Relaxed point defects in VAl2O4 (P-4m2)

Each is one defect in a periodic cell, named by the atoms that it adds and removes. Nearby atoms may have rearranged, and its site needn't be the most stable one. Unless it was free, the lattice is the bulk crystal's, which may come from another functional.

One V vacancy (Al32O64V15, net moment 1 μB), relaxed in r2SCAN+U:
111
Lattice="0 5.7905 -8.0033 0 0 -16.0066 -11.581 0 0" pbc="T T T"
Al -8.774 4.384 -21.068
Al -2.883 4.345 -21.016
O -8.687 4.197 -19.117
O -5.787 4.187 -19.098
O -2.892 4.213 -19.109
O -0.008 4.18 -19.086
Al -10.13 2.886 -18.982
Al -7.256 2.904 -18.994
Al -4.339 2.897 -18.98
Al -1.433 2.883 -18.975
O -10.09 2.836 -17.125
O -1.479 2.836 -17.123
O -7.329 2.88 -17.145
O -4.244 2.882 -17.133
V -11.547 1.341 -16.886
V -5.793 1.464 -16.941
V -11.575 4.333 -16.921
V -5.796 4.326 -16.936
Al -8.698 2.826 -15.986
Al -2.867 2.858 -15.992
V -4.411 0 -15.054
V -1.338 0 -15.06
V -7.214 0 -15.047
O -8.567 1.473 -14.863
O -2.919 1.461 -14.863
O -0.039 1.526 -14.884
O -8.69 4.235 -14.878
O -2.889 4.236 -14.865
O -5.799 1.471 -14.839
O -5.788 4.327 -14.838
O -11.577 4.352 -14.82
Al -5.808 2.91 -13.858
Al -0.002 2.899 -13.89
Al -8.773 1.406 -13.065
Al -2.884 1.446 -13.013
Al -8.677 4.331 -13.033
Al -2.888 4.338 -13.022
O -7.374 0 -12.909
O -4.209 0 -12.901
O -1.591 0 -12.891
O -10.016 2.896 -12.89
O -7.358 2.91 -12.878
O -4.22 2.891 -12.884
O -1.578 2.897 -12.877
O -9.976 0 -12.784
Al -11.565 0 -11.989
Al -5.804 0 -11.977
O -8.687 1.594 -11.114
O -5.787 1.604 -11.095
O -2.892 1.578 -11.106
O -0.008 1.611 -11.083
O -8.677 4.223 -11.122
O -5.783 4.205 -11.092
O -2.898 4.223 -11.111
O -0.003 4.205 -11.088
Al -10.13 2.905 -10.979
Al -7.257 2.887 -10.991
Al -4.339 2.894 -10.977
Al -1.433 2.908 -10.972
Al -8.696 0 -10.157
Al -2.894 0 -10.121
O -10.155 5.79 -9.274
O -10.115 0 -9.175
O -7.255 0 -9.195
O -4.332 0.001 -9.171
O -1.466 0 -9.16
O -7.329 2.911 -9.142
O -4.244 2.908 -9.13
O -10.09 2.954 -9.123
O -1.479 2.954 -9.12
V -11.575 1.457 -8.917
V -5.797 1.465 -8.934
V -5.793 4.326 -8.938
V -11.547 4.448 -8.883
Al -2.868 2.933 -7.988
Al -8.698 2.965 -7.983
V -10.108 0 -7.072
V -7.26 0 -7.086
V -4.323 0 -7.07
V -1.461 0 -7.06
O -8.689 1.556 -6.875
O -2.89 1.555 -6.861
O -8.567 4.318 -6.859
O -2.919 4.33 -6.859
O -0.038 4.265 -6.88
O -11.577 1.439 -6.817
O -5.788 1.464 -6.835
O -5.799 4.32 -6.836
Al -5.808 2.88 -5.855
Al -0.002 2.892 -5.887
Al -8.677 1.46 -5.029
Al -2.888 1.452 -5.018
O -9.97 0 -4.906
O -7.38 0 -4.914
O -4.188 0 -4.902
O -1.595 0 -4.89
O -10.015 2.895 -4.887
O -7.358 2.881 -4.875
O -4.22 2.9 -4.88
O -1.579 2.894 -4.874
Al -11.561 0 -4.002
Al -5.791 0 -4.014
O -8.677 1.568 -3.118
O -5.783 1.586 -3.089
O -2.898 1.567 -3.108
O -0.003 1.586 -3.085
Al -8.681 0 -2.125
Al -2.909 0 -2.129
O -1.473 0 -1.155
O -7.263 0 -1.119
O -4.319 0 -1.127
